Relaxed structures: Cmcm Pd3Te2(010) on P-3m1 MgI2(01-11)

4 cells of Pd3Te2(010) on 4 of MgI2(01-11), with [100] along [1-213]; the film is strained by +3.9% and +0.5% in the plane and −2.5% along its normal. The learned potential PET-MAD placed the film on the substrate, for up to three pairs of terminations. DFT then relaxed up to 6 Å on each side of the interface, with the rest of the substrate held and the rest of the film rigid, and the same atoms of each slab alone.

The interface (48 I, 24 Mg, 48 Pd and 32 Te atoms), relaxed in r2SCAN+rVV10:
152
Lattice="-2.0777 7.7549 0 -14.5436 -7.7549 0 0 0 43.2" pbc="T T F"
I -12.47 -5.259 6.811
I -10.393 2.496 6.811
I -6.237 2.496 6.811
I -2.082 2.496 6.811
Mg -14.549 -6.951 7.622
Mg -12.471 0.804 7.622
Mg -8.316 0.804 7.622
Mg -4.161 0.804 7.622
I -14.545 -1.343 7.706
I -10.389 -1.343 7.706
I -6.234 -1.343 7.706
I -4.156 6.412 7.706
I -14.541 -6.76 10.442
I -12.464 0.995 10.442
I -8.308 0.995 10.442
I -4.153 0.995 10.442
Mg -14.544 -1.073 10.604
Mg -10.388 -1.073 10.604
Mg -6.233 -1.073 10.604
Mg -2.078 -1.073 10.604
I -12.464 -3.089 10.886
I -8.309 -3.089 10.886
I -6.231 4.665 10.886
I -2.076 4.665 10.886
I -14.544 -0.713 13.504
I -10.388 -0.713 13.504
I -6.233 -0.713 13.504
I -2.078 -0.713 13.504
Mg -12.466 -2.745 13.794
Mg -8.311 -2.745 13.794
Mg -6.233 5.01 13.794
Mg -2.078 5.01 13.794
I -14.544 -4.777 14.084
I -10.388 -4.777 14.084
I -8.311 2.978 14.084
I -4.155 2.978 14.084
I -12.466 -2.383 16.692
I -8.311 -2.383 16.692
I -6.233 5.372 16.692
I -2.078 5.372 16.692
Mg -14.544 -4.415 16.982
Mg -10.388 -4.415 16.982
Mg -8.311 3.34 16.982
Mg -4.155 3.34 16.982
I -12.466 -6.447 17.271
I -10.388 1.308 17.271
I -6.233 1.308 17.271
I -2.078 1.308 17.271
I -14.544 -4.068 19.911
I -10.406 -4.058 19.894
I -8.329 3.715 19.876
I -4.158 3.676 19.896
Mg -6.285 1.678 20.144
Mg -2.046 1.663 20.136
Mg -12.448 -6.112 20.208
Mg -10.411 1.658 20.167
I -4.151 -0.357 20.268
I -12.451 -0.362 20.501
I -8.321 -0.31 20.478
I -2.07 7.397 20.466
Mg -4.118 -0.176 23.056
I -10.45 2.032 23.109
I -6.208 1.987 23.129
I -12.506 -5.837 23.175
I -2.114 1.875 23.173
I -6.198 -2.014 23.364
I -4.172 5.563 23.401
Mg -2.054 7.512 23.438
I -14.431 -2.165 23.542
Mg -12.433 -0.112 23.512
Mg -8.338 0.018 23.525
I -10.257 -2.088 23.575
Pd -15.23 -0.637 25.875
Pd -3.449 6.471 25.913
Pd -9.108 -3.297 25.984
Pd -6.264 -2.591 26.028
Pd -10.055 0.558 26.018
Pd -7.333 1.241 25.974
Pd -14.132 -4.496 26.14
Pd -2.352 2.497 26.087
Te -12.624 0.001 26.566
Te -11.619 -3.909 26.748
Te -3.822 -1.964 26.848
Te -4.834 1.882 26.776
Te -0.407 0.93 26.944
Te -9.263 2.886 26.906
Te -8.202 -1.025 26.972
Te -1.533 4.832 26.954
Pd -12.453 -6.192 27.901
Pd -13.544 -2.271 27.902
Pd -10.742 -1.637 27.936
Pd -11.753 2.293 27.876
Pd -6.785 3.46 27.916
Pd -3.981 4.228 27.929
Pd -5.731 -0.416 27.971
Pd -2.917 0.314 27.956
Pd -9.285 2.885 29.54
Pd -8.256 -0.965 29.581
Pd -0.407 0.912 29.567
Pd -1.465 4.818 29.564
Te -13.533 -4.407 29.922
Te -9.681 -3.403 29.936
Te -14.542 -0.527 29.95
Te -10.733 0.475 29.945
Te -5.756 -2.484 29.981
Te -6.798 1.412 29.972
Te -2.922 2.428 29.993
Te -3.94 6.298 29.964
Pd -11.075 -5.843 30.363
Pd -12.133 -1.963 30.373
Pd -4.333 -0.017 30.383
Pd -5.379 3.854 30.366
Pd -13.551 -6.46 31.981
Pd -14.59 -2.582 31.981
Pd -9.657 -1.349 31.982
Pd -6.799 -0.644 31.981
Pd -1.866 0.59 31.982
Pd -10.696 2.528 31.982
Pd -7.837 3.234 31.981
Pd -2.905 4.467 31.982
Te -11.087 -5.838 33.001
Te -12.126 -1.961 33.001
Te -4.335 -0.022 33.001
Te -5.374 3.856 33.001
Te -7.71 -2.937 33.09
Te -8.748 0.941 33.09
Te -0.957 2.879 33.09
Te -1.996 6.757 33.09
Pd -13.079 -4.275 34.145
Pd -10.146 -3.523 34.143
Pd -5.288 -2.336 34.145
Pd -14.118 -0.397 34.145
Pd -11.185 0.355 34.143
Pd -6.327 1.542 34.145
Pd -3.393 2.294 34.143
Pd -4.432 6.171 34.143
Pd -7.711 -2.94 35.7
Pd -8.749 0.938 35.7
Pd -0.958 2.876 35.7
Pd -1.997 6.754 35.7
Te -13.001 -6.325 36.171
Te -14.04 -2.448 36.171
Te -10.208 -1.478 36.164
Te -6.248 -0.509 36.171
Te -2.417 0.461 36.164
Te -11.246 2.399 36.164
Te -7.287 3.369 36.171
Te -3.455 4.338 36.164
Pd -11.608 -3.905 36.401
Pd -3.817 -1.966 36.401
Pd -12.647 -0.027 36.401
Pd -4.855 1.912 36.401

The strained slab of Cmcm Pd3Te2(010) alone (48 Pd and 32 Te atoms), relaxed in r2SCAN+rVV10:
80
Lattice="-2.0777 7.7549 0 -14.5436 -7.7549 0 0 0 24" pbc="T T F"
Pd -14.108 -4.505 6.918
Pd -9.116 -3.305 6.919
Pd -6.316 -2.567 6.917
Pd -15.147 -0.627 6.918
Pd -10.155 0.573 6.919
Pd -7.355 1.311 6.918
Pd -2.364 2.512 6.919
Pd -3.403 6.39 6.919
Te -11.612 -3.906 7.374
Te -3.821 -1.967 7.375
Te -12.65 -0.029 7.374
Te -4.86 1.91 7.375
Te -8.235 -0.997 7.6
Te -0.444 0.943 7.6
Te -9.274 2.881 7.6
Te -1.483 4.82 7.6
Pd -12.482 -6.179 8.67
Pd -13.52 -2.302 8.669
Pd -10.74 -1.634 8.67
Pd -5.729 -0.363 8.669
Pd -2.949 0.306 8.67
Pd -11.778 2.244 8.67
Pd -6.768 3.514 8.669
Pd -3.987 4.184 8.67
Pd -8.238 -0.993 10.241
Pd -0.446 0.945 10.241
Pd -9.277 2.884 10.241
Pd -1.485 4.823 10.241
Te -13.544 -4.392 10.647
Te -9.683 -3.413 10.647
Te -5.753 -2.453 10.648
Te -14.582 -0.514 10.647
Te -10.722 0.465 10.647
Te -6.792 1.424 10.648
Te -2.931 2.405 10.647
Te -3.97 6.283 10.647
Pd -11.094 -5.839 11.095
Pd -12.132 -1.963 11.095
Pd -4.342 -0.022 11.095
Pd -5.38 3.855 11.095
Pd -13.56 -6.462 12.685
Pd -14.598 -2.585 12.685
Pd -9.666 -1.352 12.686
Pd -6.807 -0.646 12.685
Pd -1.875 0.587 12.686
Pd -10.705 2.526 12.686
Pd -7.846 3.231 12.685
Pd -2.914 4.465 12.686
Te -11.096 -5.841 13.705
Te -12.135 -1.963 13.705
Te -4.344 -0.024 13.705
Te -5.382 3.853 13.705
Te -7.718 -2.94 13.794
Te -8.757 0.938 13.794
Te -0.966 2.877 13.794
Te -2.005 6.754 13.794
Pd -13.088 -4.277 14.849
Pd -10.154 -3.525 14.847
Pd -5.296 -2.338 14.849
Pd -14.127 -0.4 14.849
Pd -11.193 0.352 14.847
Pd -6.335 1.539 14.849
Pd -3.402 2.291 14.847
Pd -4.441 6.169 14.847
Pd -7.719 -2.942 16.404
Pd -8.758 0.935 16.404
Pd -0.967 2.874 16.404
Pd -2.006 6.751 16.404
Te -13.01 -6.328 16.874
Te -14.048 -2.45 16.874
Te -10.216 -1.48 16.868
Te -6.257 -0.511 16.874
Te -2.425 0.458 16.868
Te -11.255 2.397 16.868
Te -7.296 3.366 16.874
Te -3.464 4.336 16.868
Pd -11.617 -3.907 17.105
Pd -3.825 -1.968 17.105
Pd -12.655 -0.03 17.105
Pd -4.864 1.909 17.105

The interface (48 I, 24 Mg, 48 Pd and 32 Te atoms), relaxed in r2SCAN+rVV10:
152
Lattice="-2.0777 7.7549 0 -14.5436 -7.7549 0 0 0 43.2" pbc="T T F"
I -12.47 -5.259 6.82
I -10.393 2.496 6.82
I -6.237 2.496 6.82
I -2.082 2.496 6.82
Mg -14.549 -6.951 7.632
Mg -12.471 0.804 7.632
Mg -8.316 0.804 7.632
Mg -4.161 0.804 7.632
I -14.545 -1.343 7.716
I -10.389 -1.343 7.716
I -6.234 -1.343 7.716
I -4.156 6.412 7.716
I -14.541 -6.76 10.452
I -12.464 0.995 10.452
I -8.308 0.995 10.452
I -4.153 0.995 10.452
Mg -14.544 -1.073 10.614
Mg -10.388 -1.073 10.614
Mg -6.233 -1.073 10.614
Mg -2.078 -1.073 10.614
I -12.464 -3.089 10.896
I -8.309 -3.089 10.896
I -6.231 4.665 10.896
I -2.076 4.665 10.896
I -14.544 -0.713 13.514
I -10.388 -0.713 13.514
I -6.233 -0.713 13.514
I -2.078 -0.713 13.514
Mg -12.466 -2.745 13.804
Mg -8.311 -2.745 13.804
Mg -6.233 5.01 13.804
Mg -2.078 5.01 13.804
I -14.544 -4.777 14.094
I -10.388 -4.777 14.094
I -8.311 2.978 14.094
I -4.155 2.978 14.094
I -12.466 -2.383 16.702
I -8.311 -2.383 16.702
I -6.233 5.372 16.702
I -2.078 5.372 16.702
Mg -14.544 -4.415 16.992
Mg -10.388 -4.415 16.992
Mg -8.311 3.34 16.992
Mg -4.155 3.34 16.992
I -12.466 -6.447 17.281
I -10.388 1.308 17.281
I -6.233 1.308 17.281
I -2.078 1.308 17.281
I -14.575 -4.014 19.897
I -10.383 -4.015 19.869
I -8.276 3.655 19.885
I -4.192 3.661 19.95
Mg -6.23 1.574 20.143
Mg -12.476 -6.004 20.156
Mg -10.37 1.654 20.172
Mg -2.087 1.674 20.196
I -8.257 -0.412 20.441
I -4.104 -0.41 20.471
I -12.513 -0.242 20.457
I -2.076 7.466 20.498
I -10.292 2.009 23.032
I -2.152 1.981 23.137
I -12.567 -5.542 23.189
I -6.231 1.747 23.23
Mg -14.525 -7.677 23.436
I -10.445 -2.03 23.352
I -14.465 -1.842 23.431
Mg -8.211 -0.377 23.427
Mg -4.05 -0.252 23.408
Mg -12.377 0.117 23.445
I -6.015 -2.382 23.455
I -3.93 5.667 23.835
Pd -14.279 -1.29 26.046
Pd -6.736 1.014 25.971
Pd -13.168 -5.059 26.122
Pd -5.601 -2.904 26.097
Te -12.826 1.081 26.298
Te -4.316 -0.349 26.37
Te -15.601 -3.71 26.494
Te -8.083 -1.356 26.493
Te -0.191 0.34 26.454
Te -9.085 2.456 26.54
Te -11.807 -2.692 26.619
Te -5.171 3.38 26.559
Pd -3.765 5.75 26.734
Pd -9.467 -4.123 26.916
Pd -10.476 -0.128 26.941
Pd -2.688 1.832 26.878
Pd -15.749 -1.598 28.34
Pd -14.714 -5.392 28.423
Pd -12.908 -0.87 28.398
Pd -8.071 0.666 28.421
Pd -5.232 1.39 28.379
Pd -6.209 5.151 28.396
Pd -6.982 -3.299 28.456
Pd -11.885 -4.548 28.56
Te -3.712 5.732 29.383
Te -9.43 -3.964 29.533
Te -2.699 1.819 29.504
Te -13.893 -3.069 29.621
Te -6.06 -0.987 29.599
Te -10.481 -0.086 29.557
Te -14.86 0.781 29.59
Te -7.123 2.902 29.612
Pd -11.388 -2.389 30.625
Pd -8.546 -1.656 30.608
Pd -3.542 -0.508 30.591
Pd -0.759 0.271 30.592
Pd -12.415 1.504 30.612
Pd -9.589 2.216 30.634
Pd -4.612 3.425 30.589
Pd -1.843 4.145 30.598
Pd -13.859 -2.997 32.215
Pd -6.068 -1.058 32.215
Pd -14.898 0.881 32.215
Pd -7.107 2.82 32.215
Te -11.414 -4.455 32.651
Te -7.471 -3.478 32.651
Te -12.452 -0.578 32.651
Te -8.51 0.4 32.651
Te -4.661 1.361 32.651
Te -0.719 2.338 32.651
Te -5.7 5.238 32.651
Te -1.757 6.216 32.651
Pd -9.968 -2.025 33.053
Pd -2.177 -0.086 33.053
Pd -11.007 1.853 33.053
Pd -3.216 3.792 33.053
Pd -14.219 -7.208 34.621
Pd -15.258 -3.331 34.621
Pd -12.472 -2.672 34.624
Pd -7.466 -1.392 34.621
Pd -4.681 -0.733 34.624
Pd -13.511 1.205 34.624
Pd -8.505 2.485 34.621
Pd -5.72 3.144 34.624
Te -9.964 -2.03 35.699
Te -2.172 -0.091 35.699
Te -11.002 1.847 35.699
Te -3.211 3.786 35.699
Te -13.337 -4.94 35.948
Te -14.376 -1.063 35.948
Te -6.585 0.876 35.948
Te -7.624 4.753 35.948
Pd -10.839 -4.337 36.398
Pd -8.046 -3.6 36.396
Pd -11.878 -0.46 36.398
Pd -9.085 0.277 36.396
Pd -4.087 1.479 36.398
Pd -1.293 2.216 36.396
Pd -5.126 5.356 36.398
Pd -2.332 6.093 36.396

The strained slab of Cmcm Pd3Te2(010) alone (48 Pd and 32 Te atoms), relaxed in r2SCAN+rVV10:
80
Lattice="-2.0777 7.7549 0 -14.5436 -7.7549 0 0 0 24" pbc="T T F"
Te -15.739 -2.421 6.824
Te -4.132 -1.833 6.751
Te -7.375 -3.248 6.927
Te -12.39 -1.078 6.864
Te -11.74 -5.197 7.031
Pd -14.72 0.043 7.025
Te -8.16 0.959 6.977
Te -4.448 2.852 7.288
Pd -7.106 3.381 7.455
Te -0.667 0.468 7.712
Pd -6.363 -0.848 7.834
Pd -13.545 -3.366 7.928
Pd -3.709 5.521 7.883
Pd -9.402 -4.53 8.032
Pd -10.54 0.383 7.976
Pd -3.364 0.369 8.131
Pd -15.884 -1.372 9.345
Pd -5.519 1.483 9.327
Pd -4.223 -2.228 9.379
Pd -12.924 -0.701 9.466
Pd -14.771 -5.386 9.62
Pd -7.108 -3.243 9.55
Pd -8.181 0.672 9.595
Pd -11.838 -4.647 9.657
Te -2.763 1.717 10.411
Te -9.441 -3.957 10.539
Te -10.542 -0.062 10.509
Te -3.787 5.604 10.537
Te -13.895 -3.005 10.565
Te -6.149 -0.85 10.588
Te -14.89 0.803 10.633
Te -7.133 3.073 10.601
Pd -11.412 -2.418 11.646
Pd -0.745 0.198 11.643
Pd -1.776 4.101 11.595
Pd -8.571 -1.604 11.65
Pd -3.558 -0.536 11.69
Pd -12.437 1.477 11.654
Pd -9.569 2.26 11.654
Pd -4.568 3.31 11.676
Pd -13.856 -2.995 13.234
Pd -6.065 -1.056 13.234
Pd -14.895 0.883 13.234
Pd -7.104 2.821 13.234
Te -11.41 -4.453 13.671
Te -7.468 -3.476 13.671
Te -12.449 -0.576 13.671
Te -8.507 0.401 13.671
Te -4.658 1.363 13.671
Te -0.715 2.34 13.671
Te -5.697 5.24 13.671
Te -1.754 6.218 13.671
Pd -9.965 -2.023 14.073
Pd -2.174 -0.084 14.073
Pd -11.004 1.855 14.073
Pd -3.213 3.793 14.073
Pd -14.216 -7.206 15.641
Pd -15.254 -3.329 15.641
Pd -12.469 -2.67 15.644
Pd -7.463 -1.39 15.641
Pd -4.678 -0.731 15.644
Pd -13.508 1.207 15.644
Pd -8.502 2.487 15.641
Pd -5.716 3.146 15.644
Te -9.961 -2.028 16.719
Te -2.169 -0.089 16.719
Te -10.999 1.849 16.719
Te -3.208 3.788 16.719
Te -13.334 -4.938 16.968
Te -14.373 -1.061 16.968
Te -6.582 0.878 16.968
Te -7.621 4.755 16.968
Pd -10.836 -4.336 17.418
Pd -8.043 -3.598 17.416
Pd -11.875 -0.458 17.418
Pd -9.082 0.279 17.416
Pd -4.084 1.481 17.418
Pd -1.29 2.218 17.416
Pd -5.123 5.358 17.418
Pd -2.329 6.095 17.416

The interface (48 I, 24 Mg, 48 Pd and 32 Te atoms), relaxed in r2SCAN+rVV10:
152
Lattice="-2.0777 7.7549 0 -14.5436 -7.7549 0 0 0 46.08" pbc="T T F"
I -12.47 -5.259 7.071
I -10.393 2.496 7.071
I -6.237 2.496 7.071
I -2.082 2.496 7.071
Mg -14.549 -6.951 7.882
Mg -12.471 0.804 7.882
Mg -8.316 0.804 7.882
Mg -4.161 0.804 7.882
I -14.545 -1.343 7.967
I -10.389 -1.343 7.967
I -6.234 -1.343 7.967
I -4.156 6.412 7.967
I -14.541 -6.76 10.703
I -12.464 0.995 10.703
I -8.308 0.995 10.703
I -4.153 0.995 10.703
Mg -14.544 -1.073 10.864
Mg -10.388 -1.073 10.864
Mg -6.233 -1.073 10.864
Mg -2.078 -1.073 10.864
I -12.464 -3.089 11.147
I -8.309 -3.089 11.147
I -6.231 4.665 11.147
I -2.076 4.665 11.147
I -14.544 -0.713 13.765
I -10.388 -0.713 13.765
I -6.233 -0.713 13.765
I -2.078 -0.713 13.765
Mg -12.466 -2.745 14.055
Mg -8.311 -2.745 14.055
Mg -6.233 5.01 14.055
Mg -2.078 5.01 14.055
I -14.544 -4.777 14.344
I -10.388 -4.777 14.344
I -8.311 2.978 14.344
I -4.155 2.978 14.344
I -12.466 -2.383 16.953
I -8.311 -2.383 16.953
I -6.233 5.372 16.953
I -2.078 5.372 16.953
Mg -14.544 -4.415 17.243
Mg -10.388 -4.415 17.243
Mg -8.311 3.34 17.243
Mg -4.155 3.34 17.243
I -12.466 -6.447 17.532
I -10.388 1.308 17.532
I -6.233 1.308 17.532
I -2.078 1.308 17.532
I -14.547 -4.044 20.147
I -10.376 -4.083 20.156
I -8.307 3.645 20.166
I -4.199 3.685 20.182
Mg -12.48 -6.083 20.442
Mg -10.377 1.623 20.423
Mg -2.089 1.706 20.437
I -12.478 -0.411 20.524
Mg -6.251 1.619 20.473
I -4.131 -0.4 20.6
I -8.307 -0.435 20.671
I -2.135 7.422 20.739
Mg -12.432 -0.206 23.313
I -10.387 1.812 23.348
I -12.393 -5.769 23.352
Mg -4.174 -0.209 23.404
I -2.181 2.051 23.35
I -6.253 1.783 23.484
Mg -8.302 -0.419 23.58
Mg -0.054 0.054 23.645
I -14.594 -1.939 23.743
I -6.109 -2.239 23.766
I -10.522 -2.141 24.017
I -4.208 5.95 24.457
Te -14.582 -6.838 26.595
Te -8.04 -0.651 26.611
Te -9.023 3.095 26.641
Te -15.717 -3.027 26.731
Pd -13.81 -4.553 27.843
Pd -8.813 -3.045 27.791
Pd -6.094 -2.373 27.802
Pd -2.07 2.467 27.789
Pd -3.138 6.422 27.771
Pd -14.887 -0.711 27.874
Pd -9.894 0.857 27.871
Pd -7.137 1.537 27.865
Pd -11.322 -3.865 29.258
Pd -12.341 0.018 29.277
Pd -4.599 1.921 29.263
Pd -5.621 5.848 29.254
Te -3.306 4.266 29.391
Te -12.556 -6.324 29.504
Te -13.614 -2.454 29.497
Te -10.053 -1.375 29.519
Te -2.264 0.419 29.514
Te -11.084 2.584 29.524
Te -6.98 3.581 29.534
Te -5.924 -0.366 29.566
Pd -15.361 -4.562 30.175
Pd -7.371 -2.996 30.203
Pd -16.427 -0.64 30.183
Pd -8.373 0.703 30.24
Pd -10.01 -3.155 31.742
Pd -5.05 -1.943 31.742
Pd -11.037 0.729 31.746
Pd -6.096 1.918 31.728
Pd -12.832 -3.9 31.792
Pd -13.867 -0.02 31.787
Pd -3.269 2.64 31.768
Pd -4.313 6.54 31.771
Te -15.32 -4.503 32.73
Te -7.529 -2.564 32.73
Te -16.359 -0.625 32.73
Te -8.568 1.313 32.73
Te -10.904 -5.477 32.873
Te -11.942 -1.599 32.873
Te -4.151 0.339 32.873
Te -5.19 4.217 32.873
Pd -13.382 -6.073 33.85
Pd -14.42 -2.195 33.85
Pd -9.469 -0.994 33.848
Pd -6.629 -0.256 33.85
Pd -1.677 0.945 33.848
Pd -10.508 2.884 33.848
Pd -7.668 3.621 33.85
Pd -2.716 4.822 33.848
Pd -10.903 -5.469 35.415
Pd -11.942 -1.592 35.415
Pd -4.151 0.347 35.415
Pd -5.189 4.225 35.415
Te -13.489 -4.032 36.07
Te -9.362 -3.034 36.069
Te -5.697 -2.093 36.07
Te -14.527 -0.154 36.07
Te -10.401 0.844 36.069
Te -6.736 1.784 36.07
Te -2.61 2.782 36.069
Te -3.648 6.66 36.069
Pd -14.803 -6.441 36.31
Pd -15.842 -2.563 36.31
Pd -8.051 -0.625 36.31
Pd -9.09 3.253 36.31
Pd -12.253 -5.795 37.751
Pd -13.292 -1.918 37.751
Pd -10.584 -1.272 37.753
Pd -5.501 0.021 37.751
Pd -2.792 0.666 37.753
Pd -11.622 2.605 37.753
Pd -6.54 3.898 37.751
Pd -3.831 4.544 37.753
Te -11.422 -3.533 39.02
Te -3.63 -1.594 39.02
Te -12.461 0.344 39.02
Te -4.669 2.283 39.02

The strained slab of Cmcm Pd3Te2(010) alone (48 Pd and 32 Te atoms), relaxed in r2SCAN+rVV10:
80
Lattice="-2.0777 7.7549 0 -14.5436 -7.7549 0 0 0 25.6" pbc="T T F"
Te -14.647 -7.006 6.632
Te -15.687 -3.128 6.635
Te -7.964 -1.005 6.598
Te -9.002 2.873 6.598
Pd -8.785 -3.267 7.847
Pd -6.071 -2.61 7.818
Pd -9.824 0.611 7.848
Pd -7.111 1.267 7.819
Pd -2.014 2.363 7.844
Pd -13.8 -4.72 7.86
Pd -14.842 -0.843 7.867
Pd -3.049 6.242 7.852
Pd -11.243 -4.03 9.278
Pd -12.281 -0.159 9.277
Pd -4.587 1.749 9.267
Pd -5.623 5.62 9.265
Te -12.47 -6.463 9.449
Te -2.29 0.22 9.44
Te -3.318 4.097 9.445
Te -13.518 -2.591 9.455
Te -9.972 -1.54 9.547
Te -5.907 -0.569 9.539
Te -11.009 2.34 9.547
Te -6.945 3.308 9.539
Pd -15.337 -4.537 10.21
Pd -7.321 -3.186 10.235
Pd -16.394 -0.592 10.215
Pd -8.36 0.684 10.237
Pd -12.831 -3.993 11.787
Pd -10.015 -3.236 11.798
Pd -5.035 -2.029 11.78
Pd -13.871 -0.117 11.782
Pd -11.055 0.642 11.797
Pd -6.076 1.848 11.781
Pd -3.253 2.562 11.782
Pd -4.289 6.438 11.777
Te -15.316 -4.582 12.749
Te -7.524 -2.644 12.749
Te -16.354 -0.705 12.749
Te -8.563 1.234 12.749
Te -10.899 -5.556 12.892
Te -11.938 -1.679 12.892
Te -4.147 0.26 12.892
Te -5.186 4.137 12.892
Pd -13.377 -6.152 13.869
Pd -14.416 -2.275 13.869
Pd -9.464 -1.073 13.867
Pd -6.625 -0.336 13.869
Pd -1.673 0.866 13.867
Pd -10.503 2.804 13.867
Pd -7.664 3.542 13.869
Pd -2.712 4.743 13.867
Pd -10.899 -5.549 15.434
Pd -11.937 -1.671 15.434
Pd -4.146 0.268 15.434
Pd -5.185 4.145 15.434
Te -13.484 -4.111 16.089
Te -9.358 -3.113 16.087
Te -5.693 -2.173 16.089
Te -14.523 -0.234 16.089
Te -10.396 0.764 16.087
Te -6.732 1.705 16.089
Te -2.605 2.703 16.087
Te -3.644 6.58 16.087
Pd -14.799 -6.52 16.329
Pd -15.838 -2.643 16.329
Pd -8.046 -0.704 16.329
Pd -9.085 3.173 16.329
Pd -12.249 -5.875 17.77
Pd -13.288 -1.997 17.77
Pd -10.579 -1.352 17.771
Pd -5.496 -0.059 17.77
Pd -2.788 0.587 17.771
Pd -11.618 2.526 17.771
Pd -6.535 3.819 17.77
Pd -3.827 4.464 17.771
Te -11.417 -3.612 19.039
Te -3.626 -1.674 19.039
Te -12.456 0.265 19.039
Te -4.665 2.204 19.039
